Relaxed surfaces of SiNi2Zn3 (Fd-3m)

Miller indices refer to the conventional cell with roughly a = 10.7 Å. A slab's termination, or an adsorbate's site, needn't be the most stable one. Unless it was free, the lattice is the bulk crystal's, which may come from another functional.

A (111) slab (16 Ni, 8 Si and 24 Zn atoms), relaxed in RPBE with the first 24 atoms held:
48
Lattice="7.6631 0 0 -3.8316 6.6365 0 0 0 26.1048" pbc="T T F"
Si 1.916 1.106 10.118
Si 0 4.424 10.118
Si 3.832 4.424 10.118
Ni -1.916 5.53 10.954
Zn 4.313 0.278 11.294
Zn 7.182 0.278 11.294
Zn 5.747 2.762 11.294
Ni 0.595 2.556 11.44
Ni 3.236 2.556 11.44
Ni 1.916 4.843 11.44
Zn 1.916 0.55 12.858
Zn -0.481 4.702 12.858
Zn 4.313 4.702 12.858
Si 1.916 3.318 13.247
Zn -0.481 1.934 13.636
Zn 4.313 1.934 13.636
Zn 1.916 6.086 13.636
Ni 1.916 1.794 15.054
Ni 0.595 4.081 15.054
Ni 3.236 4.081 15.054
Zn -1.916 3.874 15.2
Zn -3.35 6.359 15.2
Zn -0.481 6.359 15.2
Ni 5.747 1.106 15.54
Si -1.916 5.53 6.95
Zn 1.916 1.468 7.484
Zn 0.313 4.243 7.484
Zn 3.518 4.243 7.484
Zn -0.559 1.89 8.801
Zn 4.39 1.89 8.801
Ni -1.916 4.001 8.801
Zn 1.916 6.175 8.801
Ni -3.241 6.295 8.801
Ni -0.591 6.295 8.801
Ni 1.916 3.318 9.205
Si -0.01 2.206 16.321
Si 3.842 2.206 16.321
Si 1.916 5.542 16.321
Ni 1.916 3.318 17.2
Zn 1.916 0.445 17.747
Ni 4.441 0.352 17.654
Ni 7.054 0.352 17.654
Ni 5.747 2.615 17.654
Zn -0.573 4.755 17.747
Zn 4.404 4.755 17.747
Zn 0.271 2.369 18.918
Zn 3.56 2.369 18.918
Zn 1.916 5.217 18.918

A (111) slab (16 Ni, 8 Si and 24 Zn atoms), relaxed in RPBE with the first 34 atoms held:
48
Lattice="7.6631 0 0 -3.8316 6.6365 0 0 0 26.1048" pbc="T T F"
Zn 0.271 2.369 5.936
Zn 3.56 2.369 5.936
Zn 1.916 5.217 5.936
Zn 1.916 0.445 7.108
Zn -0.573 4.755 7.108
Zn 4.404 4.755 7.108
Ni 4.441 0.352 7.201
Ni 7.054 0.352 7.201
Ni 5.747 2.615 7.201
Ni 1.916 3.318 7.655
Si -0.01 2.206 8.534
Si 3.842 2.206 8.534
Si 1.916 5.542 8.534
Ni 5.747 1.106 9.314
Zn -1.916 3.874 9.655
Zn -3.35 6.359 9.655
Zn -0.481 6.359 9.655
Ni 1.916 1.794 9.801
Ni 0.595 4.081 9.801
Ni 3.236 4.081 9.801
Zn -0.481 1.934 11.219
Zn 4.313 1.934 11.219
Zn 1.916 6.086 11.219
Si 1.916 3.318 11.608
Zn 1.916 0.55 11.997
Zn -0.481 4.702 11.997
Zn 4.313 4.702 11.997
Ni 0.595 2.556 13.415
Ni 3.236 2.556 13.415
Ni 1.916 4.843 13.415
Zn 4.313 0.278 13.561
Zn 7.182 0.278 13.561
Zn 5.747 2.762 13.561
Ni -1.916 5.53 13.901
Si 1.916 1.106 14.691
Si 0 4.424 14.691
Si 3.831 4.424 14.691
Ni 1.916 3.318 15.633
Zn -0.559 1.889 16.036
Zn 4.39 1.889 16.036
Ni -1.916 3.999 16.024
Zn 1.916 6.176 16.036
Ni -3.242 6.296 16.024
Ni -0.59 6.296 16.024
Zn 1.916 1.46 17.335
Zn 0.307 4.247 17.335
Zn 3.525 4.247 17.335
Si -1.916 5.53 17.874

A (111) slab with S added as an adsorbate (16 Ni, 1 S, 8 Si and 24 Zn atoms), relaxed in RPBE with the first 35 atoms held:
49
Lattice="7.6631 0 0 -3.8316 6.6365 0 0 0 26.1048" pbc="T T F"
Si -1.916 5.53 5.7
Zn 1.916 1.468 6.234
Zn 0.313 4.243 6.234
Zn 3.518 4.243 6.234
Zn -0.559 1.89 7.551
Zn 4.39 1.89 7.551
Ni -1.916 4.001 7.551
Zn 1.916 6.175 7.551
Ni -3.241 6.295 7.551
Ni -0.591 6.295 7.551
Ni 1.916 3.318 7.955
Si 1.916 1.106 8.868
Si 0 4.424 8.868
Si 3.832 4.424 8.868
Ni -1.916 5.53 9.704
Zn 4.313 0.278 10.044
Zn 7.182 0.278 10.044
Zn 5.747 2.762 10.044
Ni 0.595 2.556 10.19
Ni 3.236 2.556 10.19
Ni 1.916 4.843 10.19
Zn 1.916 0.55 11.608
Zn -0.481 4.702 11.608
Zn 4.313 4.702 11.608
Si 1.916 3.318 11.997
Zn -0.481 1.934 12.386
Zn 4.313 1.934 12.386
Zn 1.916 6.086 12.386
Ni 1.916 1.794 13.804
Ni 0.595 4.081 13.804
Ni 3.236 4.081 13.804
Zn -1.916 3.874 13.95
Zn -3.35 6.359 13.95
Zn -0.481 6.359 13.95
Ni 5.747 1.106 14.29
Si 0.005 2.215 15.112
Si 3.827 2.215 15.112
Si 1.916 5.525 15.112
Ni 1.916 3.318 15.963
Ni 4.428 0.344 16.366
Ni 7.069 0.343 16.364
Zn 1.916 0.451 16.414
Ni 5.748 2.63 16.366
Zn -0.567 4.752 16.412
Zn 4.4 4.751 16.414
Zn 0.023 2.224 17.828
Zn 3.81 2.225 17.828
Zn 1.917 5.504 17.828
S 1.916 3.318 18.675

A (111) slab with S added as an adsorbate (16 Ni, 1 S, 8 Si and 24 Zn atoms), relaxed in RPBE with the first 34 atoms held:
49
Lattice="7.6631 0 0 -3.8316 6.6365 0 0 0 26.1048" pbc="T T F"
Zn 0.271 2.369 5.936
Zn 3.56 2.369 5.936
Zn 1.916 5.217 5.936
Zn 1.916 0.445 7.108
Zn -0.573 4.755 7.108
Zn 4.404 4.755 7.108
Ni 4.441 0.352 7.201
Ni 7.054 0.352 7.201
Ni 5.747 2.615 7.201
Ni 1.916 3.318 7.655
Si -0.01 2.206 8.534
Si 3.842 2.206 8.534
Si 1.916 5.542 8.534
Ni 5.747 1.106 9.314
Zn -1.916 3.874 9.655
Zn -3.35 6.359 9.655
Zn -0.481 6.359 9.655
Ni 1.916 1.794 9.801
Ni 0.595 4.081 9.801
Ni 3.236 4.081 9.801
Zn -0.481 1.934 11.219
Zn 4.313 1.934 11.219
Zn 1.916 6.086 11.219
Si 1.916 3.318 11.608
Zn 1.916 0.55 11.997
Zn -0.481 4.702 11.997
Zn 4.313 4.702 11.997
Ni 0.595 2.556 13.415
Ni 3.236 2.556 13.415
Ni 1.916 4.843 13.415
Zn 4.313 0.278 13.561
Zn 7.182 0.278 13.561
Zn 5.747 2.762 13.561
Ni -1.916 5.53 13.901
Si 1.916 1.113 14.742
Si 0.006 4.421 14.742
Si 3.826 4.421 14.742
Ni 1.916 3.318 15.531
Zn -0.549 1.895 15.989
Zn 4.381 1.895 15.989
Ni -1.916 3.995 16.044
Zn 1.916 6.164 15.989
Ni -3.245 6.298 16.044
Ni -0.586 6.298 16.044
Zn 1.916 1.412 17.49
Zn 0.265 4.271 17.49
Zn 3.566 4.271 17.49
Si -1.916 5.53 17.862
S 1.916 3.318 18.854
